Relaxed surfaces of SnMnCoPd (F-43m)

Miller indices refer to the conventional cell with roughly a = 6.2 Å. A slab's termination, or an adsorbate's site, needn't be the most stable one. Unless it was free, the lattice is the bulk crystal's, which may come from another functional.

A (110) slab (4 Co, 4 Mn, 4 Pd and 4 Sn atoms, net moment 23.7 μB), relaxed in r2SCAN:
16
Lattice="4.4139 0 0 0 6.2422 0 0 0 20.9009" pbc="T T F"
Sn 0 0.043 6.974
Mn 0 3.099 7.165
Pd 2.207 4.73 7.247
Co 2.207 1.492 7.293
Sn 2.207 3.112 9.334
Co 0 4.728 9.296
Mn 2.207 0.002 9.395
Pd 0 1.521 9.368
Mn 0 3.123 11.506
Pd 2.207 4.643 11.533
Co 2.207 1.607 11.605
Sn 0 6.233 11.567
Co 0 4.613 13.608
Pd 0 1.608 13.654
Mn 2.207 6.22 13.736
Sn 2.207 3.164 13.927

A (110) slab with O added as an adsorbate (8 Co, 8 Mn, 1 O, 8 Pd and 8 Sn atoms, net moment 47.6 μB), relaxed in r2SCAN with the first 16 atoms held:
33
Lattice="4.4139 6.2422 0 -4.4139 6.2422 0 0 0 20.9009" pbc="T T F"
Sn 0 0.043 5.724
Sn 0 6.285 5.724
Mn 0 3.099 5.915
Mn 0 9.341 5.915
Pd -2.207 4.73 5.997
Pd 2.207 4.73 5.997
Co -2.207 7.734 6.043
Co 2.207 7.734 6.043
Co 0 4.728 8.046
Co 0 10.97 8.046
Pd 0 1.521 8.118
Mn -2.207 6.244 8.145
Mn 2.207 6.244 8.145
Pd 0 7.764 8.118
Sn -2.207 9.354 8.084
Sn 2.207 9.354 8.084
Mn 0.007 3.112 10.244
Pd -2.215 4.628 10.299
Pd 2.216 4.663 10.321
Sn 0.002 6.228 10.32
Co -2.224 7.829 10.338
Mn -0.016 9.371 10.265
Sn 0.008 12.469 10.271
Co 2.206 7.838 10.374
Co -0.051 4.572 12.338
Pd -0.036 1.612 12.387
Pd -0.048 7.868 12.4
Co -0.034 10.877 12.448
Mn -2.194 6.212 12.473
Sn 2.143 3.106 12.634
Mn 2.116 6.205 12.638
Sn 2.163 9.401 12.7
O 3.756 5.98 13.547

A (110) slab (8 Co, 8 Mn, 8 Pd and 8 Sn atoms, net moment 47.8 μB), relaxed in r2SCAN with the first 16 atoms held:
32
Lattice="4.4139 6.2422 0 -4.4139 6.2422 0 0 0 20.9009" pbc="T T F"
Sn 0 0.043 5.724
Sn 0 6.285 5.724
Mn 0 3.099 5.915
Mn 0 9.341 5.915
Pd -2.207 4.73 5.997
Pd 2.207 4.73 5.997
Co -2.207 7.734 6.043
Co 2.207 7.734 6.043
Co 0 4.728 8.046
Co 0 10.97 8.046
Pd 0 1.521 8.118
Mn -2.207 6.244 8.145
Mn 2.207 6.244 8.145
Pd 0 7.764 8.118
Sn -2.207 9.354 8.084
Sn 2.207 9.354 8.084
Mn 0.001 3.124 10.254
Pd -2.206 4.642 10.282
Pd 2.207 4.644 10.281
Sn 0 6.233 10.317
Mn 0 9.367 10.253
Sn 0.001 12.475 10.316
Co 2.207 7.85 10.351
Co -2.206 7.85 10.352
Pd -0.001 1.609 12.401
Co -0.001 4.613 12.359
Pd 0 7.853 12.401
Co 0.001 10.855 12.358
Mn -2.206 6.222 12.481
Mn 2.206 6.223 12.484
Sn -2.207 3.164 12.677
Sn 2.206 3.165 12.672
